Relaxed surfaces of C3V4Au2 (P-3m1)

Miller indices refer to the conventional cell with roughly a = 2.9 Å, c = 13.9 Å. A slab's termination, or an adsorbate's site, needn't be the most stable one. Unless it was free, the lattice is the bulk crystal's, which may come from another functional.

A (0001) slab (2 Au, 3 C and 4 V atoms), relaxed in r2SCAN:
9
Lattice="2.9225 0 0 -1.4612 2.531 0 0 0 25.9681" pbc="T T F"
Au 0 1.687 7.307
V 0 0 9.502
C 0 1.687 10.529
V 1.461 0.844 11.761
C 0 0 12.984
V 0 1.687 14.207
C 1.461 0.844 15.439
V 0 0 16.466
Au 1.461 0.844 18.661
